Relaxed surfaces of TiPt2O6 (P-31m)

Miller indices refer to the conventional cell with roughly a = 5.2 Å, c = 4.2 Å. A slab's termination, or an adsorbate's site, needn't be the most stable one. Unless it was free, the lattice is the bulk crystal's, which may come from another functional.

A (0001) slab (36 O, 12 Pt and 6 Ti atoms), relaxed in r2SCAN:
54
Lattice="5.1187 0 0 0 8.8659 0 0 0 27.2362" pbc="T T F"
O 1.853 0 8.215
O 4.242 1.566 8.233
O 1.592 2.742 8.238
O 1.592 6.124 8.238
O 4.242 7.3 8.233
O 4.477 4.433 8.263
Ti 0.044 0 8.753
Pt 2.575 1.505 9.337
Pt 0.024 2.987 9.328
Pt 0.024 5.879 9.328
Pt 2.575 7.361 9.337
O 3.728 0 10.283
O 0.802 1.273 10.274
O 0.802 7.593 10.274
O 3.346 3.019 10.396
O 0.929 4.433 10.376
O 3.346 5.847 10.396
Ti 2.58 4.433 11.365
Ti 0.008 0 11.706
O 1.669 2.908 12.544
O 4.261 4.433 12.542
O 1.669 5.958 12.544
O 1.746 0 12.573
O 4.295 1.456 12.574
O 4.295 7.41 12.574
Pt 2.559 1.477 13.634
Pt 0 2.956 13.602
Pt 0 5.91 13.602
Pt 2.559 7.389 13.634
O 3.417 0 14.695
O 0.89 1.525 14.692
O 3.383 2.977 14.662
O 0.814 4.433 14.663
O 3.383 5.889 14.662
O 0.89 7.341 14.692
Ti 2.552 4.433 15.531
Ti 5.098 0 15.872
O 4.332 1.414 16.84
O 4.332 7.452 16.84
O 1.631 0 16.86
O 1.757 3.16 16.962
O 3.95 4.433 16.953
O 1.757 5.706 16.962
Pt 2.535 1.446 17.909
Pt 5.103 2.928 17.9
Pt 5.103 5.938 17.9
Pt 2.535 7.42 17.909
Ti 2.516 4.433 18.483
O 3.201 0 18.973
O 0.967 1.691 18.999
O 3.436 2.867 19.003
O 0.706 4.433 19.021
O 3.436 5.999 19.003
O 0.967 7.175 18.999

A (0001) slab (18 O, 6 Pt and 3 Ti atoms), relaxed in r2SCAN with the first 9 atoms held:
27
Lattice="5.1187 0 0 -2.5594 4.433 0 0 0 26.1888" pbc="T T F"
Ti 0 0 11.529
O 1.696 0 12.576
O -0.848 1.469 12.576
O 1.711 2.964 12.576
Pt 2.559 1.478 13.618
Pt 0 2.955 13.618
O 3.422 0 14.66
O 0.848 1.469 14.66
O -1.711 2.964 14.66
Ti 0 0 7.692
O 1.777 0 8.149
O -0.888 1.539 8.149
O 1.671 2.894 8.149
Pt 2.559 1.478 9.344
Pt 0 2.955 9.344
O 3.441 0 10.371
O 0.839 1.453 10.371
O -1.72 2.98 10.371
Ti 0 0 15.849
O 1.615 0 16.829
O -0.807 1.398 16.829
O 1.752 3.035 16.829
Pt 2.559 1.478 17.897
Pt 0 2.955 17.897
O 3.185 0 18.948
O 0.967 1.675 18.948
O -1.593 2.758 18.948

A (10-12) slab (36 O, 12 Pt and 6 Ti atoms), relaxed in r2SCAN with the first 19 atoms held:
54
Lattice="5.1187 0 0 0 9.8014 0 0 0 26.672" pbc="T T F"
Ti 0 0 11.446
O 4.271 1.776 11.767
O 3.408 6.674 11.762
Pt 0 3.564 12.076
O 1.696 0.447 12.394
O 0.863 5.345 12.388
Pt 2.559 2.227 12.706
O 3.408 4.016 13.015
O 4.271 8.919 13.02
Ti 2.559 5.791 13.336
O 0.848 2.664 13.652
O 1.711 7.567 13.657
Pt 2.559 9.356 13.966
O 3.422 1.335 14.278
O 4.256 6.238 14.284
Pt 0 8.019 14.596
O 0.848 0.006 14.905
O 1.711 4.909 14.91
Ti 0 1.782 15.226
O 1.571 1.301 7.141
O 4.254 0.213 7.654
Pt 0.037 2.087 7.903
O 1.843 8.423 8.423
O 1.018 3.666 8.454
Pt 2.547 0.547 8.667
Ti 0.019 8.814 8.792
O 3.379 2.397 8.894
O 4.309 7.071 9.141
Ti 2.362 3.862 9.566
O 0.849 0.466 9.813
O 1.704 5.813 9.774
Pt 2.606 7.536 10.105
O 3.66 9.292 10.199
O 4.266 4.43 10.466
Pt 0.003 6.186 10.786
O 0.837 8.01 10.94
O 1.652 3.03 11.094
O 3.438 8.5 15.527
O 4.288 3.542 15.594
Pt 0.022 5.331 15.88
O 0.869 7.119 16.16
O 1.635 2.175 16.282
O 4.174 1.107 16.637
Pt 2.523 3.946 16.553
O 3.421 5.709 16.89
Ti 2.769 7.566 17.014
O 0.953 4.652 17.421
Pt 2.629 1.216 17.822
O 1.826 8.983 17.762
O 4.239 7.954 18.044
O 3.122 3.045 18.153
Pt 0.07 9.457 18.631
O 1.071 1.196 18.93
O 3.633 0.458 19.315

A (10-11) slab (24 O, 8 Pt and 4 Ti atoms), relaxed in r2SCAN:
36
Lattice="5.1187 0 0 2.5594 6.0921 0 0 0 26.3637" pbc="T T F"
O 4.047 5.853 7.343
Pt 5.064 0.745 7.764
O 6.015 2.407 7.761
O 6.739 5.054 8.08
O 3.32 1.513 8.458
Ti 2.3 3.109 8.622
Pt 5.063 5.701 8.997
O 4.28 3.911 9.298
O 0.962 0.191 10.094
O 1.67 2.833 10.342
O 6.026 5.341 10.79
Pt 5.09 3.58 11.105
O 4.227 1.789 11.343
Ti 2.559 6.071 11.558
O 3.405 4.263 11.894
Pt 2.537 2.491 12.153
O 1.748 0.696 12.468
O 5.945 3.226 12.881
O 6.852 5.732 13.483
O 3.371 2.17 13.896
Pt 2.582 0.375 14.211
O 4.273 4.696 14.469
Ti 5.119 2.887 14.806
O 0.892 1.077 15.02
Pt 2.588 5.379 15.259
O 1.652 3.618 15.574
O 3.448 0.034 16.022
O 4.157 2.675 16.27
O 3.398 5.047 17.065
Pt 2.615 3.257 17.367
Ti 5.378 5.85 17.742
O 1.798 1.353 17.906
O 6.058 3.905 18.284
O 4.222 0.46 18.603
Pt 5.173 2.122 18.599
O 3.631 3.105 19.021
